Relaxed crystal structures

TcH (R-3m), relaxed in r2SCAN:
{"group": "R-3m", "cell": {"a": 2.86, "c": 20.349}, "sites": [["Tc", "3a", 0, 0, 0], ["Tc", "6c", 0, 0, 0.2199], ["H", "3b", 0, 0, 0.5], ["H", "6c", 0, 0, 0.3847]]}
